Relaxed structures: P4/mmm PdHg(101) on Pnnm RuSb2(110)

6 cells of PdHg(101) on 3 of RuSb2(110), with [010] along [1-10]; the film is strained by −1.1% and −1.4% in the plane and +1.5% along its normal. The learned potential PET-MAD placed the film on the substrate, for up to three pairs of terminations. DFT then relaxed up to 6 Å on each side of the interface, with the rest of the substrate held and the rest of the film rigid, and the same atoms of each slab alone.

The interface (30 Hg, 30 Pd, 30 Ru and 60 Sb atoms), relaxed in r2SCAN+rVV10:
150
Lattice="0 8.9645 0 -9.6037 0 0 0 0 48" pbc="T T F"
Sb -6.402 3.891 7.453
Sb -3.2 3.891 7.453
Sb 0.001 3.891 7.453
Sb -8.001 8.887 8.397
Sb -4.799 8.887 8.397
Sb -1.598 8.887 8.397
Ru -8.003 2.451 9.082
Ru -4.802 2.451 9.082
Ru -1.601 2.451 9.082
Ru -6.402 6.933 9.169
Ru -3.201 6.933 9.169
Ru 0 6.933 9.169
Sb -8 4.994 9.979
Sb -4.798 4.994 9.979
Sb -1.597 4.994 9.979
Sb -9.602 1.89 11.144
Sb -6.401 1.89 11.144
Sb -3.199 1.89 11.144
Sb -6.402 8.002 11.541
Sb -3.201 8.002 11.541
Sb 0 8.002 11.541
Sb -8.003 4.89 12.809
Sb -4.802 4.89 12.809
Sb -1.601 4.89 12.809
Ru -6.403 2.922 13.595
Ru -3.201 2.922 13.595
Ru 0 2.922 13.595
Ru -8.003 7.405 13.595
Ru -4.802 7.405 13.595
Ru -1.601 7.405 13.595
Sb -8.003 0.955 14.38
Sb -4.802 0.955 14.38
Sb -1.601 0.955 14.38
Sb -6.403 6.853 15.641
Sb -3.201 6.853 15.641
Sb 0 6.853 15.641
Sb -6.403 3.994 16.001
Sb -3.201 3.994 16.001
Sb 0 3.994 16.001
Sb -8.003 0.928 17.262
Sb -4.802 0.928 17.262
Sb -1.601 0.928 17.262
Ru -8.003 3.442 18.047
Ru -4.802 3.442 18.047
Ru -1.601 3.442 18.047
Ru -6.403 7.925 18.047
Ru -3.201 7.925 18.047
Ru 0 7.925 18.047
Sb -8.003 5.957 18.832
Sb -4.802 5.957 18.832
Sb -1.601 5.957 18.832
Sb -6.403 2.891 20.093
Sb -3.201 2.891 20.093
Sb 0 2.891 20.093
Sb -6.403 0.032 20.453
Sb -3.201 0.032 20.453
Sb 0 0.032 20.453
Sb -8.003 5.93 21.713
Sb -4.802 5.93 21.713
Sb -1.601 5.93 21.713
Ru -6.403 3.962 22.499
Ru -3.201 3.962 22.499
Ru 0 3.962 22.499
Ru -8.003 8.445 22.499
Ru -4.802 8.445 22.499
Ru -1.601 8.445 22.499
Sb -8.003 1.994 23.284
Sb -4.802 1.994 23.284
Sb -1.601 1.994 23.284
Sb -3.208 7.85 24.547
Sb -6.395 7.856 24.569
Sb -0.001 7.922 24.574
Sb -6.401 5.004 24.913
Sb -3.217 4.987 24.947
Sb -0.028 5.053 24.886
Sb -7.885 1.875 26.074
Sb -1.695 1.893 26.081
Sb -4.812 1.907 26.222
Ru -8.046 4.437 26.848
Ru -1.584 4.399 26.942
Ru -3.198 8.88 26.892
Ru -0.016 0.085 26.951
Ru -4.831 4.429 27.017
Ru -6.375 8.857 26.972
Sb -1.561 6.967 27.735
Sb -4.723 6.953 27.816
Sb -8.032 7.006 27.853
Sb -9.521 2.751 28.373
Sb -3.152 3.669 28.896
Sb -6.628 4.064 28.909
Hg -5.424 0.714 29.565
Pd -2.963 7.934 29.797
Pd -7.748 7.962 30.334
Hg -0.589 0.45 30.549
Pd -7.697 2.14 30.514
Pd -3.037 1.811 30.736
Hg -0.512 6.518 30.786
Hg -5.206 6.7 30.877
Pd -7.629 5.154 31.031
Hg -0.46 3.54 31.096
Pd -2.899 5.057 31.09
Hg -5.193 3.382 31.277
Hg -7.145 0.511 32.785
Hg -2.4 0.494 33.1
Pd -9.567 8.042 33.239
Pd -9.58 1.93 33.298
Hg -7.237 3.476 33.335
Hg -2.387 3.467 33.331
Pd -9.579 5.075 33.32
Hg -7.176 6.588 33.312
Hg -2.364 6.561 33.304
Pd -4.794 8.02 33.306
Pd -4.81 1.915 33.438
Pd -4.808 5.075 33.384
Hg -9.096 0.524 35.683
Hg -4.294 0.524 35.683
Pd -6.695 2.018 35.683
Pd -1.893 2.018 35.683
Hg -9.096 3.512 35.683
Hg -4.294 3.512 35.683
Pd -6.695 5.006 35.683
Pd -1.893 5.006 35.683
Hg -9.096 6.5 35.683
Hg -4.294 6.5 35.683
Pd -6.695 7.994 35.683
Pd -1.893 7.994 35.683
Hg -6.252 0.523 38.042
Hg -1.45 0.523 38.042
Hg -6.252 3.511 38.042
Hg -1.45 3.511 38.042
Hg -6.252 6.5 38.042
Hg -1.45 6.5 38.042
Pd -8.627 2.018 38.059
Pd -3.825 2.018 38.059
Pd -8.627 5.006 38.059
Pd -3.825 5.006 38.059
Pd -8.627 7.994 38.059
Pd -3.825 7.994 38.059
Pd -5.791 2.016 40.334
Pd -0.99 2.016 40.334
Pd -5.791 5.004 40.334
Pd -0.99 5.004 40.334
Pd -5.791 7.993 40.334
Pd -0.99 7.993 40.334
Hg -8.214 0.521 40.623
Hg -3.413 0.521 40.623
Hg -8.214 3.509 40.623
Hg -3.413 3.509 40.623
Hg -8.214 6.497 40.623
Hg -3.413 6.497 40.623

The strained slab of P4/mmm PdHg(101) alone (30 Hg and 30 Pd atoms), relaxed in r2SCAN+rVV10:
60
Lattice="0 8.9645 0 -9.6037 0 0 0 0 23.04" pbc="T T F"
Hg -5.305 0.494 6.614
Hg -0.503 0.495 6.613
Hg -5.305 3.482 6.614
Hg -0.503 3.483 6.614
Hg -5.305 6.471 6.613
Hg -0.503 6.471 6.614
Pd -7.722 1.989 6.907
Pd -2.92 1.988 6.907
Pd -7.722 4.977 6.907
Pd -2.92 4.977 6.907
Pd -7.721 7.965 6.907
Pd -2.92 7.965 6.907
Pd -4.864 1.989 9.139
Pd -0.062 1.989 9.14
Pd -4.864 4.977 9.14
Pd -0.062 4.977 9.14
Pd -4.864 7.965 9.139
Pd -0.062 7.965 9.139
Hg -7.245 0.495 9.174
Hg -2.444 0.495 9.174
Hg -7.245 3.483 9.174
Hg -2.443 3.483 9.174
Hg -7.245 6.471 9.174
Hg -2.443 6.471 9.174
Hg -9.224 0.495 11.517
Hg -4.422 0.495 11.517
Pd -6.823 1.989 11.517
Pd -2.021 1.989 11.517
Hg -9.224 3.483 11.517
Hg -4.422 3.483 11.517
Pd -6.823 4.977 11.517
Pd -2.021 4.977 11.517
Hg -9.224 6.471 11.517
Hg -4.422 6.471 11.517
Pd -6.823 7.965 11.517
Pd -2.021 7.965 11.517
Hg -6.38 0.494 13.877
Hg -1.578 0.494 13.877
Pd -8.754 1.989 13.894
Pd -3.952 1.989 13.894
Hg -6.38 3.482 13.877
Hg -1.578 3.482 13.877
Pd -8.754 4.977 13.894
Pd -3.952 4.977 13.894
Hg -6.38 6.471 13.877
Hg -1.578 6.471 13.877
Pd -8.754 7.965 13.894
Pd -3.952 7.965 13.894
Pd -5.919 1.987 16.168
Pd -1.117 1.987 16.168
Pd -5.919 4.976 16.168
Pd -1.117 4.976 16.168
Pd -5.919 7.964 16.168
Pd -1.117 7.964 16.168
Hg -8.342 0.492 16.457
Hg -3.541 0.492 16.457
Hg -8.342 3.48 16.457
Hg -3.541 3.48 16.457
Hg -8.342 6.468 16.457
Hg -3.541 6.468 16.457
